Relaxed structures: Cmc21 Bi2SiO5(110) on Cmc21 Bi2GeO5(110)

1 cell of Bi2SiO5(110) on 1 of Bi2GeO5(110), with [001] along [001]; the film is strained by +3.2% and +0.9% in the plane and −1.1% along its normal. The learned potential PET-MAD placed the film on the substrate, for up to three pairs of terminations. DFT then relaxed up to 6 Å on each side of the interface, with the rest of the substrate held and the rest of the film rigid, and the same atoms of each slab alone.

The interface (32 Bi, 8 Ge, 80 O and 8 Si atoms), relaxed in r2SCAN+rVV10:
128
Lattice="5.356 0 0 0 8.3015 0 0 0 53.76" pbc="T T F"
Bi 4.975 4.072 6.512
O 3.476 5.552 6.886
O 3.787 2.497 7.095
O 0.701 3.326 8.123
Ge 2.99 6.582 8.199
O 3.189 8.277 8.193
Bi 5.094 1.25 8.316
O 1.252 6.256 8.504
Bi 2.475 3.513 9.588
O 3.907 5.916 9.598
Ge 0.277 6.038 9.996
O 4.147 1.88 10.114
O 1.452 1.786 10.312
O 0.794 4.546 10.689
O 0.457 7.396 11.046
Bi 2.665 0.076 11.18
Bi 5.35 2.529 11.858
O 3.13 3.69 11.892
O 1.461 0.799 12.849
O 4.139 0.833 12.75
O 3.13 6.559 12.896
Ge 2.844 4.867 13.129
Bi 0.017 7.514 13.537
O 1.132 4.69 13.634
O 3.81 4.366 14.562
Bi 2.695 1.542 14.659
Ge 0.166 4.189 15.067
O 0.452 2.497 15.301
O 4.139 8.257 15.348
O 1.461 8.222 15.446
O 0.452 5.366 16.305
Bi 2.695 6.513 16.399
Bi 0.017 0.732 16.974
O 3.13 1.878 17.068
O 4.139 7.324 17.926
O 1.461 7.289 18.025
O 3.13 4.748 18.072
Ge 2.844 3.056 18.305
Bi 0.017 5.703 18.713
O 1.132 2.879 18.81
O 3.81 2.554 19.738
Bi 2.695 8.032 19.835
Ge 0.166 2.378 20.243
O 0.452 0.685 20.477
O 4.139 6.446 20.524
O 1.461 6.411 20.622
O 0.449 3.55 21.481
Bi 2.698 4.71 21.584
Bi 0.018 7.219 22.14
O 3.131 0.073 22.225
O 4.148 5.508 23.094
O 1.468 5.476 23.206
O 3.132 2.93 23.256
Ge 2.848 1.238 23.468
Bi 0.021 3.898 23.873
O 1.14 1.053 23.974
O 3.817 0.713 24.884
Bi 2.698 6.229 25.041
Ge 0.166 0.55 25.395
O 4.149 4.642 25.697
O 0.46 7.168 25.654
O 1.479 4.603 25.818
O 0.438 1.74 26.619
Bi 2.69 2.87 26.728
Bi 0.01 5.395 27.318
O 3.162 6.642 27.413
O 4.153 3.657 28.221
O 3.166 0.968 28.359
O 1.469 3.619 28.358
Si 3.049 7.684 28.641
Bi 0.004 2.032 28.988
O 1.619 7.391 29.427
O 4.298 7.288 29.673
Bi 2.682 4.42 30.168
Si 0.369 7.021 30.465
O 4.152 2.818 30.788
O 0.492 5.444 30.794
O 1.488 2.775 30.927
O 0.469 8.093 31.671
Bi 2.694 1.024 31.79
Bi 0.011 3.552 32.418
O 3.144 4.779 32.512
O 4.175 1.786 33.28
O 1.488 1.747 33.417
O 3.165 7.41 33.449
Si 3.036 5.829 33.735
Bi 0.018 0.142 34.018
O 1.607 5.539 34.521
O 4.285 5.414 34.76
Bi 2.697 2.518 35.262
Si 0.358 5.132 35.548
O 0.488 3.553 35.845
O 4.161 0.91 35.865
O 1.501 0.871 35.999
O 0.457 6.175 36.778
Bi 2.703 7.421 36.869
Bi 0.024 1.626 37.496
O 3.14 2.874 37.59
O 4.175 8.171 38.368
O 3.165 5.494 38.537
O 1.488 8.132 38.505
Si 3.036 3.913 38.823
Bi 0.018 6.527 39.106
O 1.607 3.622 39.609
O 4.285 3.498 39.848
Bi 2.697 0.601 40.35
Si 0.358 3.216 40.637
O 0.488 1.636 40.933
O 4.161 7.295 40.953
O 1.501 7.256 41.088
O 0.457 4.259 41.866
Bi 2.661 5.52 41.907
Bi 5.343 7.982 42.615
O 3.168 0.752 42.717
O 3.429 3.438 43.046
O 4.131 6.238 43.456
O 1.452 6.157 43.648
Si 3.108 2.013 43.717
Bi 5.13 4.477 44.126
O 1.593 2.052 44.342
O 4.308 1.792 44.858
Si 0.485 1.493 45.439
Bi 2.392 6.775 45.448
O 3.326 4.625 45.621
O 0.643 8.221 45.607
O 1.032 5.544 46.609
O 0.713 2.478 46.71
Bi 2.179 3.949 47.212

The strained slab of Cmc21 Bi2SiO5(110) alone (16 Bi, 40 O and 8 Si atoms), relaxed in r2SCAN+rVV10:
64
Lattice="5.356 0 0 0 8.3015 0 0 0 33.6" pbc="T T F"
Bi 4.864 5.071 6.793
O 3.403 6.557 7.271
O 3.725 3.483 7.43
O 3.343 0.802 8.411
O 0.669 4.402 8.369
Bi 5.093 2.241 8.567
Si 3.185 7.525 8.554
O 1.655 7.224 9.145
O 4.299 6.945 9.634
Bi 2.463 4.542 9.858
Si 0.447 7.003 10.276
O 4.144 2.86 10.352
O 1.456 2.785 10.522
O 0.776 5.584 10.961
O 0.483 8.276 11.265
Bi 2.665 1.05 11.364
Bi 5.338 3.506 12.093
O 3.188 4.751 12.129
O 4.169 1.772 12.893
O 1.482 1.733 13.031
O 3.159 7.396 13.062
Si 3.03 5.815 13.349
Bi 0.011 0.128 13.632
O 1.601 5.524 14.135
O 4.279 5.4 14.374
Bi 2.69 2.503 14.876
Si 0.352 5.118 15.162
O 4.154 0.895 15.479
O 0.481 3.538 15.459
O 1.494 0.857 15.613
O 0.451 6.161 16.392
Bi 2.697 7.407 16.483
Bi 0.018 1.612 17.11
O 3.133 2.859 17.204
O 4.169 8.157 17.982
O 1.482 8.118 18.119
O 3.159 5.479 18.15
Si 3.03 3.898 18.437
Bi 0.011 6.513 18.72
O 1.601 3.608 19.223
O 4.279 3.483 19.462
Bi 2.69 0.587 19.964
Si 0.352 3.202 20.25
O 0.481 1.622 20.547
O 4.154 7.281 20.567
O 1.494 7.242 20.701
O 0.451 4.245 21.48
Bi 2.655 5.506 21.521
Bi 5.337 7.968 22.229
O 3.162 0.738 22.331
O 3.423 3.424 22.66
O 4.124 6.224 23.07
Si 3.101 1.998 23.331
O 1.445 6.143 23.261
Bi 5.123 4.463 23.739
O 1.587 2.038 23.956
O 4.301 1.778 24.472
Si 0.479 1.479 25.053
Bi 2.386 6.761 25.062
O 3.319 4.611 25.235
O 0.636 8.207 25.221
O 1.025 5.53 26.223
O 0.706 2.464 26.324
Bi 2.173 3.935 26.825
